Relaxed structures from a DFT study of a W vacancy in a stack of monoclinic HfO2(010) between W(110) electrodes

They can include metastable forms and reference structures, such as a clean host or a free molecule. Learned potentials proposed many of the starting structures, and made any amorphous part.

A periodic cell (Hf56O112W74), relaxed in r2SCAN:
242
Lattice="10.59 0 0 -1.6816 10.0883 0 0.0803 -0.7164 30.0287" pbc="T T T"
W 5.725 4.851 0.01
W 6.109 7.527 0.039
W 5.519 2.213 0.101
W 0.743 6.143 0.064
W 3.296 6.838 0.103
W 3.185 4.21 0.172
W 8.496 5.488 0.161
W 4.071 0.429 2.194
W 6.803 1.107 2.171
W 9.509 1.784 2.174
W 1.63 2.442 2.215
W 9.78 4.453 2.223
W 7.316 6.494 2.234
W -0.557 7.16 2.24
W 4.856 8.52 2.203
W 7.59 9.178 2.194
W -0.298 9.857 2.181
W 4.334 3.12 2.257
W 7.05 3.802 2.254
W 1.876 5.128 2.271
W 4.625 5.818 2.286
W 2.15 7.847 2.252
W 8.023 0.098 4.424
W 0.15 0.772 4.441
W 8.29 2.786 4.44
W 6.091 7.501 4.444
W 8.807 8.166 4.438
W 2.858 1.443 4.471
W 5.571 2.111 4.461
W 0.412 3.449 4.498
W 3.115 4.132 4.508
W 5.836 4.803 4.471
W 8.553 5.471 4.469
W 0.661 6.151 4.472
W 3.373 6.828 4.488
W 0.911 8.846 4.466
W 3.628 9.524 4.454
W 6.784 1.105 6.643
W 7.557 9.157 6.632
W 4.073 0.442 6.712
W 9.513 1.76 6.672
W 4.343 3.127 6.739
W 7.066 3.787 6.709
W 9.783 4.479 6.742
W 1.866 5.151 6.724
W 4.628 5.831 6.717
W 7.334 6.459 6.684
W -0.562 7.137 6.697
W 2.144 7.847 6.684
W 4.865 8.509 6.683
W -0.304 9.853 6.683
W 1.597 2.45 6.793
W -0.007 0.714 8.843
W 8.209 2.781 8.795
W 3.09 4.206 8.805
W 6.192 7.476 8.817
W 3.664 9.452 8.824
W 8.048 0.092 8.909
W 3.396 6.755 8.895
W 8.817 8.136 8.895
W 0.829 8.892 8.881
W 5.629 2.117 8.973
W 0.637 6.27 8.977
W 0.487 3.451 9.096
W 5.892 4.669 9.115
W 8.571 5.404 9.056
O 2.151 3.344 10.378
O 4.145 5.331 10.391
O 0.226 1.802 10.479
O 2.501 -0.176 10.613
O 4.825 1.498 10.728
O 5.755 7.429 10.769
O 3.777 9.057 10.794
O 8.042 -0.035 10.867
Hf 3.817 3.088 11.444
Hf 7.416 8.451 11.422
Hf 7.902 3.651 11.567
Hf 2.012 8.619 11.621
Hf 6.344 0.591 11.874
Hf 1.074 0.724 11.941
Hf 0.185 5.752 11.957
Hf 5.492 5.886 12.014
O 7.889 1.905 12.548
O 1.836 6.855 12.543
O 2.684 1.818 12.611
O 7.168 6.893 12.739
O 9.31 4.468 12.835
O 8.558 9.522 12.868
O 4.093 4.462 12.988
O 1.306 4.514 13.127
O 6.708 4.476 13.091
O 0.627 9.424 13.141
O 3.205 9.575 13.101
O 5.837 9.484 13.219
O 5.275 1.992 13.251
O -0.766 6.933 13.308
O 0.071 1.842 13.383
O 4.447 6.94 13.388
Hf 8.926 0.785 14.041
Hf 3.648 0.801 14.138
Hf 2.781 5.793 14.078
Hf 8.149 5.825 14.128
Hf 0.13 3.527 14.52
Hf -0.718 8.608 14.548
Hf 5.407 3.571 14.57
Hf 4.552 8.621 14.587
O 8.912 2.529 15.128
O 3.677 2.53 15.226
O 2.775 7.546 15.193
O 8.157 7.546 15.22
O 2.366 -0.085 15.61
O 7.685 -0.069 15.642
O 10.309 -0.082 15.595
O 1.561 4.943 15.617
O 9.509 4.94 15.608
O 4.187 4.967 15.646
O 6.846 4.951 15.587
O 5.013 -0.08 15.689
O 1.008 2.506 16.024
O 6.308 2.489 16.02
O 0.172 7.542 16.02
O 5.477 7.546 16.032
Hf 8.049 3.541 16.685
Hf 2.752 3.569 16.722
Hf 1.908 8.597 16.71
Hf 7.21 8.614 16.691
Hf 1 0.769 17.135
Hf 0.178 5.801 17.131
Hf 5.463 5.823 17.148
Hf 6.311 0.763 17.157
O 2.736 1.814 17.793
O 8.052 1.819 17.787
O 1.9 6.864 17.814
O 7.2 6.864 17.797
O 9.327 4.423 18.146
O 8.492 9.469 18.149
O 4.026 4.436 18.184
O 6.673 4.412 18.232
O 3.193 9.461 18.194
O 1.381 4.421 18.267
O 0.538 9.463 18.25
O 5.843 9.459 18.261
O 0.1 1.816 18.634
O 5.391 1.822 18.636
O -0.732 6.846 18.626
O 4.547 6.863 18.639
Hf 3.65 0.777 19.297
Hf 8.944 0.763 19.299
Hf 2.805 5.821 19.316
Hf 8.101 5.795 19.281
Hf 0.09 3.549 19.742
Hf 5.38 3.562 19.734
Hf -0.728 8.573 19.727
Hf 4.56 8.601 19.752
O 3.629 2.521 20.374
O 8.924 2.508 20.368
O 2.826 7.54 20.433
O 8.125 7.521 20.379
O 6.806 4.939 20.739
O 2.376 -0.118 20.76
O 7.658 -0.111 20.756
O 10.307 -0.12 20.835
O 1.516 4.955 20.781
O 5.009 -0.098 20.867
O 4.161 4.931 20.894
O 9.454 4.933 20.87
O 0.996 2.499 21.215
O 6.271 2.49 21.214
O 0.182 7.538 21.231
O 5.486 7.508 21.202
Hf 2.716 3.559 21.906
Hf 7.991 3.55 21.876
Hf 1.904 8.61 21.912
Hf 7.201 8.563 21.864
Hf 1.014 0.736 22.302
Hf 6.253 0.793 22.358
Hf 0.153 5.807 22.353
Hf 5.421 5.816 22.373
O 2.744 1.812 22.942
O 8.018 1.789 22.951
O 1.874 6.904 23.082
O 7.177 6.864 23.053
O 5.816 9.379 23.311
O 1.34 4.406 23.443
O 6.607 4.378 23.352
O 9.275 4.377 23.397
O 8.513 9.362 23.372
O 0.54 9.468 23.433
O 3.182 9.48 23.394
O 3.948 4.46 23.452
O 0.103 1.755 23.769
O -0.714 6.84 23.849
O 5.355 1.882 23.872
O 4.489 6.871 23.85
Hf 8.905 0.64 24.358
Hf 3.589 0.822 24.522
Hf 8.098 5.748 24.46
Hf 2.747 5.816 24.538
Hf -0.005 3.44 24.931
Hf 4.562 8.671 24.904
Hf 5.279 3.606 24.996
Hf -0.647 8.61 25.01
O 7.383 0.142 25.628
O 9.08 2.179 25.627
O 3.472 2.56 25.648
O 6.686 5.005 25.736
O 2.385 -0.102 25.921
O 4.953 -0.025 25.939
O 1.314 4.96 25.929
O 8.599 7.185 25.911
O 3.087 7.423 25.952
O 10.13 -0.39 26.098
O 9.259 4.636 26.125
O 3.954 4.955 26.227
O 5.835 7.608 26.302
O 0.53 7.593 26.426
O 0.846 2.417 26.511
O 6.128 2.676 26.602
Hf 2.441 3.607 27.101
Hf 1.977 8.915 27.167
Hf -0.212 5.957 27.311
Hf 6.41 0.759 27.386
Hf 9.928 1.259 27.373
Hf 7.496 4.09 27.372
Hf 7.493 8.093 27.365
Hf 4.508 6.585 27.494
O 8.235 -0.277 27.926
O 8.198 2.175 27.921
O 3.999 8.73 27.903
O 8.523 5.959 28.246
O 0.596 4.336 28.346
O 5.989 5.275 28.273
O 4.479 0.839 28.418
O 2.308 2.387 28.769
W 2.978 0.684 29.881
W 3.704 8.679 29.906
W 8.135 -0.625 29.955
W 0.297 -0.037 29.998
W 8.349 2.169 29.955
W 0.504 2.677 29.965
W 8.92 7.411 29.973
W 1.001 8.124 29.989

A periodic cell (Hf56O112W74), relaxed in r2SCAN:
242
Lattice="10.59 0 0 -1.6816 10.0883 0 0.0803 -0.7164 30.0287" pbc="T T T"
W 5.747 4.893 0.002
W 0.767 6.179 0.05
W 6.134 7.572 0.025
W 5.548 2.26 0.091
W 8.521 5.536 0.144
W 3.32 6.88 0.1
W 3.209 4.25 0.161
W 4.099 0.478 2.177
W 6.831 1.154 2.157
W 9.541 1.832 2.151
W 1.659 2.489 2.2
W 4.362 3.169 2.241
W 7.082 3.853 2.239
W 9.811 4.503 2.208
W 7.346 6.545 2.221
W -0.531 7.212 2.226
W 2.175 7.894 2.24
W 4.886 8.572 2.183
W 7.62 9.226 2.18
W -0.271 9.903 2.168
W 1.901 5.178 2.256
W 4.657 5.87 2.267
W 8.06 0.158 4.4
W 0.182 0.824 4.421
W 5.596 2.164 4.441
W 8.326 2.845 4.419
W 5.863 4.865 4.445
W 8.587 5.536 4.449
W 6.122 7.561 4.432
W 8.836 8.228 4.427
W 0.942 8.907 4.449
W 3.656 9.581 4.438
W 2.885 1.494 4.451
W 0.441 3.502 4.472
W 3.149 4.189 4.487
W 0.693 6.207 4.47
W 3.408 6.892 4.464
W 6.833 1.161 6.617
W 9.553 1.827 6.646
W 7.1 3.863 6.647
W 4.919 8.577 6.644
W 7.592 9.218 6.643
W 4.11 0.508 6.703
W 4.375 3.182 6.708
W -0.757 4.556 6.734
W 1.913 5.212 6.695
W 4.648 5.881 6.675
W 7.375 6.538 6.675
W -0.538 7.217 6.689
W 2.18 7.905 6.68
W -0.281 9.926 6.676
W 1.657 2.538 6.777
W 8.255 2.831 8.715
W 0.031 0.796 8.839
W 3.41 6.893 8.807
W 0.836 8.945 8.845
W 3.686 9.573 8.798
W 8.086 0.193 8.907
W 5.732 2.223 8.905
W 3.078 4.225 8.87
W 5.887 4.859 8.919
W 6.134 7.53 8.852
W 8.802 8.215 8.927
W 0.558 3.552 9.032
W 8.603 5.55 8.953
W 0.736 6.354 8.977
O 9.233 3.91 10.249
O 0.583 1.955 10.401
O 4.335 5.058 10.464
O 2.503 -0.207 10.611
O 5.539 7.553 10.827
O 3.524 9.661 10.765
O 7.907 0.058 10.875
O 5.652 2.324 11.059
Hf 3.808 3.103 11.398
Hf 7.29 8.536 11.436
Hf 7.747 3.487 11.572
Hf 2.005 8.581 11.571
Hf 1.055 0.664 11.883
Hf 0.176 5.674 11.949
Hf 5.438 5.924 12.008
Hf 6.318 0.569 12.12
O 2.787 1.738 12.465
O 1.821 6.797 12.55
O 7.185 6.846 12.636
O 7.934 1.855 12.677
O 9.213 4.431 12.84
O 8.535 9.491 12.86
O 4.035 4.414 12.979
O 6.598 4.426 13.05
O 1.275 4.436 13.105
O 0.6 9.39 13.11
O 3.191 9.421 13.161
O -0.76 6.865 13.315
O 5.871 9.4 13.259
O 0.123 1.787 13.398
O 5.342 1.786 13.538
O 4.453 6.883 13.452
Hf 8.97 0.725 14.105
Hf 2.744 5.749 14.086
Hf 8.109 5.78 14.085
Hf 3.617 0.734 14.16
Hf 0.094 3.487 14.528
Hf -0.73 8.545 14.531
Hf 5.362 3.53 14.603
Hf 4.528 8.565 14.65
O 3.576 2.507 15.186
O 8.916 2.473 15.17
O 2.761 7.486 15.231
O 8.115 7.52 15.177
O 2.343 -0.137 15.608
O 10.307 -0.136 15.611
O 1.518 4.902 15.603
O 6.814 4.905 15.561
O 9.465 4.91 15.61
O 4.978 -0.128 15.724
O 7.663 -0.111 15.665
O 4.151 4.92 15.67
O 0.143 7.503 16.026
O 0.965 2.476 16.051
O 6.256 2.485 16.09
O 5.46 7.499 16.073
Hf 2.715 3.534 16.733
Hf 8.026 3.514 16.695
Hf 1.882 8.556 16.736
Hf 7.202 8.561 16.706
Hf 0.985 0.733 17.145
Hf 0.145 5.762 17.134
Hf 6.294 0.732 17.179
Hf 5.443 5.772 17.167
O 2.734 1.771 17.784
O 8.041 1.784 17.794
O 1.875 6.821 17.823
O 7.199 6.814 17.792
O 4.007 4.396 18.197
O 6.66 4.379 18.244
O 9.309 4.389 18.152
O 3.177 9.423 18.213
O 8.478 9.434 18.155
O 1.36 4.383 18.265
O 0.524 9.428 18.257
O 5.834 9.42 18.272
O 0.095 1.777 18.65
O -0.746 6.813 18.633
O 5.386 1.781 18.667
O 4.538 6.824 18.651
Hf 3.638 0.748 19.311
Hf 8.931 0.732 19.307
Hf 2.791 5.79 19.325
Hf 8.091 5.762 19.296
Hf 0.076 3.516 19.75
Hf 5.365 3.531 19.749
Hf -0.741 8.541 19.737
Hf 4.548 8.571 19.762
O 3.612 2.496 20.377
O 8.911 2.483 20.371
O 2.814 7.511 20.437
O 8.111 7.495 20.381
O 6.794 4.913 20.746
O 2.364 -0.143 20.764
O 7.645 -0.134 20.762
O 10.297 -0.147 20.84
O 1.503 4.928 20.78
O 4.998 -0.125 20.876
O 4.149 4.905 20.902
O 9.444 4.906 20.874
O 0.985 2.476 21.222
O 6.259 2.467 21.227
O 0.174 7.513 21.234
O 5.478 7.484 21.208
Hf 2.706 3.539 21.916
Hf 7.983 3.527 21.886
Hf 7.192 8.543 21.871
Hf 1.897 8.589 21.92
Hf 1.007 0.714 22.307
Hf 6.248 0.77 22.366
Hf 0.147 5.784 22.358
Hf 5.415 5.795 22.379
O 2.741 1.791 22.94
O 8.017 1.767 22.951
O 7.174 6.843 23.051
O 1.87 6.883 23.081
O 5.816 9.358 23.315
O 1.337 4.386 23.44
O 6.604 4.357 23.355
O 9.272 4.361 23.4
O 8.512 9.345 23.371
O 0.539 9.45 23.434
O 3.178 9.463 23.399
O 3.944 4.446 23.454
O 0.107 1.738 23.774
O -0.713 6.825 23.847
O 5.354 1.867 23.875
O 4.488 6.859 23.852
Hf 8.909 0.626 24.365
Hf 3.588 0.813 24.526
Hf 8.1 5.739 24.463
Hf 2.748 5.806 24.539
Hf -0.006 3.427 24.936
Hf 4.561 8.661 24.91
Hf 5.282 3.596 24.997
Hf -0.649 8.601 25.008
O 7.376 0.141 25.62
O 9.08 2.172 25.622
O 3.475 2.554 25.644
O 6.684 5.004 25.732
O 2.382 -0.109 25.923
O 4.949 -0.027 25.94
O 1.315 4.958 25.918
O 8.591 7.187 25.895
O 3.088 7.416 25.952
O 10.133 -0.391 26.092
O 9.26 4.633 26.134
O 3.959 4.951 26.226
O 5.838 7.609 26.297
O 0.532 7.585 26.416
O 0.85 2.416 26.513
O 6.135 2.679 26.601
Hf 2.447 3.612 27.09
Hf 1.977 8.905 27.16
Hf -0.207 5.957 27.317
Hf 6.419 0.762 27.382
Hf 9.931 1.256 27.383
Hf 7.499 4.097 27.372
Hf 7.497 8.095 27.36
Hf 4.512 6.588 27.495
O 8.244 -0.264 27.911
O 8.21 2.19 27.915
O 4.009 8.739 27.888
O 8.524 6.008 28.233
O 0.628 4.348 28.337
O 6.006 5.302 28.263
O 4.51 0.86 28.427
O 2.337 2.412 28.763
W 8.159 -0.583 29.944
W 3.002 0.718 29.875
W 8.374 2.212 29.946
W 0.527 2.719 29.95
W 3.725 8.721 29.888
W 0.323 0.007 29.983
W 8.949 7.454 29.961
W 1.02 8.159 29.979
